Relaxed structures from a DFT study of the Σ59 (7-13)[11-2] symmetric tilt grain boundary in fcc Au

They can include metastable forms and reference structures, such as a clean host or a free molecule. Learned potentials proposed many of the starting structures, and made any amorphous part.

One form of the boundary (Au48), relaxed in r2SCAN:
{"group": "P2_1", "cell": {"a": 5.051, "b": 26.539, "c": 6.521, "beta": 97.42}, "sites": [["Au", "2a", 0.014, 0.1128, 0.7214], ["Au", "2a", 0.0318, 0.6893, 0.5902], ["Au", "2a", 0.0606, 0.3517, 0.8052], ["Au", "2a", 0.0662, 0.0311, 0.022], ["Au", "2a", 0.1142, 0.9511, 0.3296], ["Au", "2a", 0.1283, 0.4316, 0.1026], ["Au", "2a", 0.1505, 0.7856, 0.914], ["Au", "2a", 0.1536, 0.2847, 0.5169], ["Au", "2a", 0.1537, 0.8694, 0.6259], ["Au", "2a", 0.1738, 0.5113, 0.4026], ["Au", "2a", 0.2051, 0.2191, 0.8533], ["Au", "2a", 0.2243, 0.5918, 0.7077], ["Au", "2a", 0.2544, 0.1325, 0.1362], ["Au", "2a", 0.2676, 0.6757, 0.0134], ["Au", "2a", 0.3009, 0.0526, 0.446], ["Au", "2a", 0.3207, 0.7562, 0.3182], ["Au", "2a", 0.3517, 0.9706, 0.7468], ["Au", "2a", 0.3528, 0.3328, 0.1983], ["Au", "2a", 0.3673, 0.4064, 0.5276], ["Au", "2a", 0.3965, 0.8913, 0.061], ["Au", "2a", 0.4098, 0.4913, 0.8237], ["Au", "2a", 0.4561, 0.2307, 0.264], ["Au", "2a", 0.4592, 0.5719, 0.1302], ["Au", "2a", 0.4884, 0.1529, 0.573]]}

One form of the boundary (Au94), relaxed in r2SCAN:
94
Lattice="5.0514 0 0 1.6838 12.9336 0 0 0 25.9291" pbc="T T T"
Au 4.257 1.378 0.357
Au 5.052 7.672 0.431
Au 3.418 4.071 0.867
Au 4.219 10.52 1.014
Au 1.717 0.405 1.454
Au 2.509 6.705 1.495
Au 0.906 3.149 1.986
Au 1.675 9.478 2.013
Au 5.025 5.749 2.603
Au 5.867 12.376 2.59
Au 3.425 2.204 3.067
Au 4.177 8.485 3.071
Au 3.362 11.356 3.59
Au 2.513 4.769 3.771
Au 0.884 1.198 4.038
Au 1.666 7.456 4.196
Au 5.838 10.31 4.525
Au 5.038 3.898 4.838
Au 4.221 6.565 5.308
Au 3.332 0.811 5.481
Au 3.252 9.281 5.687
Au 2.319 12.183 6.077
Au 1.863 5.568 6.498
Au 1.021 2.042 6.645
Au 5.818 8.505 6.744
Au 4.748 11.194 6.943
Au 3.465 3.318 7.174
Au 4.687 6.43 8.047
Au 4.211 0.489 8.155
Au 2.075 10.426 8.321
Au 0.804 3.936 8.604
Au 2.349 7.604 8.921
Au 1.736 1.28 9.231
Au 4.288 11.483 9.64
Au 3.215 4.841 9.676
Au 4.95 8.721 9.842
Au 4.215 2.257 10.299
Au 5.789 5.95 10.673
Au 1.71 12.382 10.673
Au 2.475 9.63 11.046
Au 1.644 3.215 11.381
Au 3.317 6.963 11.657
Au 2.53 0.435 11.841
Au 5.024 10.572 12.221
Au 4.181 4.23 12.38
Au 5.852 7.918 12.738
Au 5.045 1.4 12.927
Au 2.479 11.556 13.321
Au 1.684 5.261 13.396
Au 3.317 8.863 13.832
Au 2.516 2.413 13.978
Au 5.018 12.529 14.419
Au 4.227 6.228 14.459
Au 5.06 3.456 14.977
Au 5.829 9.784 14.95
Au 0.868 0.557 15.555
Au 1.71 7.184 15.567
Au 2.559 4.449 16.035
Au 3.311 10.73 16.032
Au 3.374 1.578 16.555
Au 4.222 8.164 16.735
Au 5.851 11.736 17.002
Au 5.069 5.478 17.161
Au 0.897 2.623 17.489
Au 1.697 9.036 17.802
Au 2.515 6.369 18.273
Au 3.403 12.123 18.445
Au 3.484 3.653 18.652
Au 4.416 0.751 19.041
Au 4.873 7.366 19.462
Au 5.715 10.891 19.61
Au 0.917 4.429 19.709
Au 1.987 1.74 19.907
Au 3.27 9.616 20.138
Au 2.048 6.504 21.012
Au 2.524 12.444 21.119
Au 4.661 2.507 21.285
Au 5.931 8.998 21.569
Au 4.386 5.329 21.886
Au 4.999 11.653 22.196
Au 2.447 1.451 22.604
Au 3.52 8.092 22.641
Au 1.785 4.212 22.806
Au 2.52 10.677 23.263
Au 5.025 0.552 23.637
Au 0.946 6.984 23.638
Au 4.261 3.304 24.011
Au 5.091 9.719 24.346
Au 3.418 5.971 24.621
Au 4.206 12.498 24.805
Au 1.711 2.362 25.186
Au 2.554 8.703 25.345
Au 0.883 5.016 25.703
Au 1.69 11.533 25.892

One form of the boundary (Au94), relaxed in r2SCAN:
94
Lattice="5.0514 0 0 1.6838 12.9336 0 0 0 25.9407" pbc="T T T"
Au 3.784 11.959 0.014
Au 2.938 5.561 0.18
Au 2.15 8.27 0.607
Au 1.256 1.793 0.66
Au 6.342 10.964 1.098
Au 5.451 4.56 1.266
Au 3.79 0.754 1.631
Au 4.692 7.276 1.691
Au 3.852 10.032 2.176
Au 2.912 3.596 2.321
Au 2.946 12.69 2.723
Au 2.078 6.3 2.89
Au 0.357 2.543 3.31
Au 1.37 9.045 3.347
Au 5.527 11.737 3.812
Au 4.539 5.365 4.064
Au 2.885 1.475 4.239
Au 3.982 8.121 4.255
Au 1.921 4.295 5.019
Au 2.989 10.706 4.954
Au 0.524 0.583 5.436
Au 1.808 7.15 5.624
Au 4.277 3.165 5.888
Au 5.406 10.833 6.406
Au 3.211 0.649 6.932
Au 4.53 8.084 6.887
Au 5.396 5.334 7.163
Au 2.825 11.84 7.524
Au 1.343 2.545 7.57
Au 2.052 9.025 7.784
Au 2.884 6.2 8.21
Au 3.825 3.432 8.659
Au 4.577 10.006 8.944
Au 4.743 0.673 9.223
Au 5.468 7.184 9.404
Au 1.289 4.405 9.781
Au 2.064 10.882 9.994
Au 2.183 1.653 10.198
Au 2.942 8.145 10.479
Au 3.78 5.406 10.878
Au 4.625 11.958 10.915
Au 4.648 2.692 11.357
Au 5.456 9.139 11.569
Au 2.12 12.931 11.94
Au 1.255 6.391 12.013
Au 2.091 3.671 12.458
Au 2.957 10.13 12.623
Au 2.951 0.975 12.984
Au 3.797 7.373 13.151
Au 4.585 4.663 13.577
Au 5.479 11.141 13.631
Au 0.393 1.969 14.068
Au 1.284 8.373 14.236
Au 2.945 12.18 14.601
Au 2.043 5.658 14.661
Au 2.883 2.902 15.146
Au 3.823 9.338 15.291
Au 3.789 0.244 15.693
Au 4.657 6.634 15.861
Au 5.365 3.889 16.317
Au 6.378 10.39 16.28
Au 1.208 1.197 16.782
Au 2.196 7.568 17.034
Au 2.753 4.813 17.225
Au 3.85 11.459 17.21
Au 3.747 2.228 17.924
Au 4.815 8.638 17.989
Au 6.212 12.351 18.406
Au 4.927 5.784 18.595
Au 2.458 9.769 18.858
Au 1.329 2.101 19.376
Au 2.206 4.85 19.857
Au 3.524 12.285 19.902
Au 1.339 7.6 20.133
Au 3.91 1.093 20.495
Au 5.393 10.388 20.54
Au 4.683 3.908 20.754
Au 3.852 6.734 21.18
Au 2.911 9.501 21.63
Au 2.158 2.927 21.914
Au 1.993 12.26 22.193
Au 1.267 5.75 22.375
Au 5.446 8.528 22.751
Au 4.671 2.052 22.964
Au 4.552 11.28 23.168
Au 3.793 4.789 23.449
Au 2.955 7.528 23.849
Au 2.111 0.975 23.886
Au 2.087 10.241 24.328
Au 1.279 3.795 24.539
Au 4.615 0.003 24.911
Au 5.48 6.542 24.983
Au 4.645 9.262 25.429
Au 3.778 2.803 25.593

One form of the boundary (Au46), relaxed in r2SCAN:
{"group": "P2_1", "cell": {"a": 5.051, "b": 25.453, "c": 6.521, "beta": 97.42}, "sites": [["Au", "2a", 0.0044, 0.5292, 0.8856], ["Au", "2a", 0.0442, 0.6142, 0.1896], ["Au", "2a", 0.0448, 0.9435, 0.4112], ["Au", "2a", 0.1012, 0.6986, 0.4854], ["Au", "2a", 0.1078, 0.8697, 0.7236], ["Au", "2a", 0.1088, 0.317, 0.6445], ["Au", "2a", 0.1552, 0.7688, 0.8152], ["Au", "2a", 0.1619, 0.2225, 0.9148], ["Au", "2a", 0.1783, 0.1352, 0.2327], ["Au", "2a", 0.1955, 0.4256, 0.0012], ["Au", "2a", 0.2345, 0.5071, 0.3132], ["Au", "2a", 0.2367, 0.0502, 0.5359], ["Au", "2a", 0.2908, 0.591, 0.6111], ["Au", "2a", 0.2943, 0.9682, 0.844], ["Au", "2a", 0.3157, 0.8769, 0.1589], ["Au", "2a", 0.3444, 0.3229, 0.0846], ["Au", "2a", 0.3476, 0.6716, 0.9211], ["Au", "2a", 0.3698, 0.2405, 0.3662], ["Au", "2a", 0.3722, 0.7686, 0.2406], ["Au", "2a", 0.4211, 0.3946, 0.4397], ["Au", "2a", 0.4288, 0.1561, 0.6555], ["Au", "2a", 0.4741, 0.0702, 0.9615], ["Au", "2a", 0.4811, 0.4841, 0.7284]]}

One form of the boundary (Au48), relaxed in r2SCAN:
{"group": "P2_1", "cell": {"a": 5.051, "b": 26.546, "c": 6.521, "beta": 97.42}, "sites": [["Au", "2a", 0.0063, 0.8065, 0.9189], ["Au", "2a", 0.0301, 0.7274, 0.1991], ["Au", "2a", 0.0412, 0.1579, 0.1508], ["Au", "2a", 0.0497, 0.3879, 0.368], ["Au", "2a", 0.0915, 0.4708, 0.6721], ["Au", "2a", 0.0988, 0.0724, 0.4418], ["Au", "2a", 0.1422, 0.9889, 0.751], ["Au", "2a", 0.1455, 0.5511, 0.9743], ["Au", "2a", 0.1871, 0.6293, 0.287], ["Au", "2a", 0.2002, 0.907, 0.056], ["Au", "2a", 0.2134, 0.8231, 0.374], ["Au", "2a", 0.2563, 0.2792, 0.4721], ["Au", "2a", 0.2619, 0.7318, 0.6392], ["Au", "2a", 0.2729, 0.3729, 0.7902], ["Au", "2a", 0.3014, 0.1752, 0.5539], ["Au", "2a", 0.324, 0.088, 0.8679], ["Au", "2a", 0.3317, 0.4498, 0.1007], ["Au", "2a", 0.3802, 0.5298, 0.4027], ["Au", "2a", 0.3814, 0.0092, 0.1751], ["Au", "2a", 0.4241, 0.9278, 0.4774], ["Au", "2a", 0.4267, 0.6116, 0.6992], ["Au", "2a", 0.469, 0.2798, 0.898], ["Au", "2a", 0.4788, 0.8471, 0.7727], ["Au", "2a", 0.4874, 0.6829, 0.01]]}

One form of the boundary (Au96), relaxed in r2SCAN:
96
Lattice="5.0514 0 0 1.6838 12.9336 0 0 0 26.4662" pbc="T T T"
Au 2.988 6.633 0.141
Au 2.109 0.136 0.252
Au 1.364 2.861 0.606
Au 2.132 9.372 0.864
Au 5.515 5.633 1.162
Au 6.326 12.079 1.379
Au 3.89 1.859 1.659
Au 4.644 8.361 1.848
Au 3.011 4.661 2.19
Au 3.809 11.112 2.539
Au 2.087 7.284 2.864
Au 1.249 0.84 2.981
Au 0.509 3.701 3.238
Au 6.348 10.153 3.531
Au 4.59 6.235 3.98
Au 3.038 2.66 4.144
Au 5.491 12.862 4.121
Au 3.735 8.969 4.475
Au 2.075 5.331 5.111
Au 0.474 2.205 5.547
Au 1.188 8.016 5.46
Au 2.904 12.363 5.606
Au 5.251 10.761 6.086
Au 2.978 3.24 6.742
Au 4.023 6.833 6.728
Au 2.68 9.872 6.925
Au 3.799 0.464 6.966
Au 5.469 4.441 7.335
Au 1.272 1.373 8.1
Au 1.714 7.623 8.137
Au 3.908 11.653 8.548
Au 2.861 5.108 8.712
Au 4.411 8.804 8.963
Au 3.842 2.354 9.231
Au 6.358 12.571 9.636
Au 5.301 5.985 9.751
Au 1.962 9.862 9.951
Au 1.251 3.312 10.246
Au 2.814 7.088 10.745
Au 2.124 0.611 10.788
Au 4.573 10.794 11.166
Au 3.741 4.263 11.383
Au 5.37 8.088 11.698
Au 4.643 1.586 11.919
Au 2.065 11.793 12.274
Au 1.215 5.272 12.396
Au 2.845 9.081 12.754
Au 2.092 2.551 12.997
Au 3.747 6.301 13.374
Au 4.626 12.798 13.485
Au 5.371 10.072 13.84
Au 4.603 3.561 14.097
Au 1.22 7.3 14.395
Au 0.41 0.854 14.612
Au 2.846 11.074 14.892
Au 2.091 4.573 15.081
Au 3.724 8.273 15.423
Au 2.926 1.821 15.772
Au 4.648 5.649 16.097
Au 5.486 12.093 16.214
Au 6.226 9.233 16.471
Au 0.387 2.781 16.764
Au 2.146 6.698 17.213
Au 1.245 0.072 17.354
Au 3.697 10.274 17.378
Au 3 3.965 17.708
Au 4.661 7.603 18.344
Au 5.547 4.918 18.693
Au 3.831 0.571 18.839
Au 6.261 10.728 18.78
Au 1.484 2.173 19.319
Au 2.712 6.101 19.961
Au 3.758 9.694 19.975
Au 4.055 3.061 20.158
Au 2.936 12.47 20.199
Au 1.266 8.492 20.569
Au 5.463 11.56 21.333
Au 5.021 5.311 21.37
Au 2.827 1.281 21.782
Au 3.875 7.826 21.945
Au 2.324 4.129 22.196
Au 2.893 10.579 22.464
Au 0.378 0.362 22.869
Au 1.435 6.949 22.984
Au 4.774 3.072 23.184
Au 5.484 9.621 23.479
Au 3.921 5.845 23.978
Au 4.611 12.323 24.021
Au 2.163 2.14 24.399
Au 2.994 8.671 24.616
Au 1.365 4.845 24.931
Au 2.093 11.348 25.152
Au 4.67 1.14 25.507
Au 5.52 7.662 25.629
Au 3.89 3.853 25.987
Au 4.643 10.382 26.231

The cleaved cell (Au94), relaxed in r2SCAN:
94
Lattice="5.0514 0 0 1.6838 12.9336 0 0 0 38.9407" pbc="T T F"
Au 0.914 0.321 6.899
Au 0.561 2.928 7.341
Au 2.958 4.171 7.348
Au 3.441 10.657 7.301
Au 3.351 1.4 7.625
Au 4.379 8.085 7.734
Au 5.404 5.505 8.06
Au 5.946 11.552 8.152
Au 1.829 8.874 8.65
Au 2.834 6.246 9.183
Au 3.624 12.644 9.402
Au 3.859 3.397 9.812
Au 4.464 9.885 9.914
Au 4.516 0.703 10.295
Au 5.386 7.15 10.364
Au 1.268 4.425 10.771
Au 1.943 10.87 10.914
Au 1.995 1.744 11.322
Au 2.831 8.131 11.439
Au 3.727 5.415 11.906
Au 4.498 11.873 11.994
Au 4.577 2.691 12.433
Au 5.363 9.104 12.535
Au 1.182 6.381 13.024
Au 2.012 12.879 12.989
Au 2.046 3.667 13.507
Au 2.85 10.087 13.604
Au 2.88 0.931 14.048
Au 3.723 7.349 14.134
Au 4.544 4.644 14.619
Au 5.394 11.105 14.633
Au 0.348 1.934 15.103
Au 1.218 8.347 15.22
Au 2.888 12.127 15.636
Au 2.01 5.622 15.679
Au 2.854 2.858 16.194
Au 3.772 9.3 16.29
Au 3.751 0.212 16.751
Au 4.622 6.587 16.862
Au 6.321 10.353 17.271
Au 5.346 3.839 17.35
Au 1.186 1.161 17.816
Au 2.16 7.526 17.972
Au 3.822 11.402 18.243
Au 2.743 4.789 18.251
Au 3.737 2.224 19.019
Au 4.796 8.552 19
Au 6.208 12.31 19.411
Au 4.97 5.686 19.608
Au 2.409 9.66 19.816
Au 1.31 1.934 20.453
Au 2.222 4.716 20.885
Au 3.475 12.109 20.968
Au 1.352 7.521 21.148
Au 3.856 0.952 21.56
Au 5.531 10.445 21.633
Au 4.692 3.793 21.779
Au 3.874 6.652 22.162
Au 3.003 9.445 22.587
Au 2.156 2.826 22.969
Au 2.025 12.218 23.313
Au 1.293 5.69 23.371
Au 5.498 8.496 23.739
Au 4.66 1.958 24.011
Au 4.554 11.205 24.249
Au 3.815 4.74 24.433
Au 2.992 7.528 24.814
Au 2.078 0.891 24.98
Au 2.086 10.208 25.397
Au 1.263 3.756 25.537
Au 5.509 6.57 25.955
Au 6.23 12.848 26.029
Au 4.638 9.283 26.481
Au 3.738 2.742 26.575
Au 2.97 5.571 27.011
Au 3.695 11.906 27.13
Au 2.16 8.327 27.563
Au 1.165 1.751 27.655
Au 5.431 4.555 28.154
Au 6.232 10.931 28.214
Au 3.687 0.767 28.644
Au 4.706 7.358 28.623
Au 2.889 3.54 29.131
Au 3.644 10.031 29.399
Au 2.142 6.312 29.561
Au 2.707 12.704 29.914
Au 5.22 2.462 30.434
Au 6.198 9.251 30.542
Au 5.239 11.876 30.802
Au 4.428 5.172 30.934
Au 2.693 1.582 31.222
Au 3.721 7.954 31.285
Au 1.908 4.248 31.678
Au 1.203 6.94 32.042

The cleaved cell (Au94), relaxed in r2SCAN:
94
Lattice="5.0514 0 0 1.6838 12.9336 0 0 0 38.9407" pbc="T T F"
Au 5.722 8.522 7.206
Au 5.595 5.708 7.291
Au 2.811 1.869 7.521
Au 3.252 9.871 7.478
Au 3.042 4.52 7.57
Au 3.136 7.194 7.625
Au 5.347 2.957 7.735
Au 5.804 11.193 7.696
Au 3.45 12.454 8.303
Au 4.489 0.603 9.283
Au 5.471 7.18 9.578
Au 1.302 4.416 9.864
Au 2.123 10.673 10.03
Au 1.992 1.633 10.284
Au 2.956 8.051 10.47
Au 3.766 5.344 10.905
Au 4.616 11.761 10.944
Au 4.55 2.649 11.295
Au 5.43 9.086 11.57
Au 2.058 12.823 11.948
Au 1.258 6.324 12.092
Au 2.079 3.584 12.459
Au 2.942 10.014 12.642
Au 2.92 0.881 12.984
Au 3.815 7.291 13.214
Au 4.587 4.565 13.628
Au 5.467 11.043 13.66
Au 0.379 1.873 14.061
Au 1.295 8.282 14.297
Au 2.935 12.086 14.607
Au 2.053 5.56 14.695
Au 2.876 2.815 15.151
Au 3.825 9.257 15.332
Au 3.787 0.156 15.696
Au 4.687 6.553 15.928
Au 6.385 10.308 16.317
Au 5.384 3.801 16.352
Au 1.212 1.105 16.795
Au 2.223 7.479 17.103
Au 3.861 11.384 17.238
Au 2.779 4.72 17.258
Au 3.753 2.119 17.91
Au 4.834 8.561 18.037
Au 6.234 12.265 18.425
Au 4.942 5.696 18.658
Au 2.48 9.702 18.907
Au 1.348 2.062 19.375
Au 2.248 4.78 19.9
Au 3.54 12.238 19.936
Au 1.355 7.529 20.179
Au 3.946 1.032 20.497
Au 5.388 10.312 20.573
Au 4.719 3.831 20.82
Au 3.865 6.672 21.245
Au 2.913 9.434 21.683
Au 2.176 2.827 21.94
Au 1.988 12.169 22.222
Au 1.288 5.682 22.416
Au 5.453 8.468 22.801
Au 4.675 1.946 22.991
Au 4.549 11.21 23.219
Au 3.804 4.711 23.479
Au 2.089 0.889 23.937
Au 2.946 7.481 23.91
Au 2.074 10.19 24.394
Au 1.271 3.707 24.554
Au 5.462 6.489 25.023
Au 6.261 12.853 24.974
Au 4.624 9.216 25.493
Au 3.756 2.699 25.605
Au 3.745 11.902 26.045
Au 2.923 5.496 26.103
Au 1.21 1.703 26.627
Au 2.099 8.244 26.584
Au 6.278 10.963 27.135
Au 5.424 4.511 27.188
Au 3.723 0.722 27.719
Au 4.599 7.237 27.718
Au 3.801 9.967 28.225
Au 2.919 3.489 28.256
Au 2.073 6.226 28.75
Au 2.893 12.66 28.758
Au 0.395 2.512 29.215
Au 1.282 9.003 29.198
Au 4.473 5.308 29.937
Au 5.322 11.776 29.94
Au 2.75 1.519 30.519
Au 3.607 7.996 30.513
Au 1.983 4.306 31.004
Au 2.848 10.781 31.015
Au 0.273 0.528 31.337
Au 1.121 6.995 31.32
Au 4.548 3.201 31.734
Au 5.418 9.663 31.722
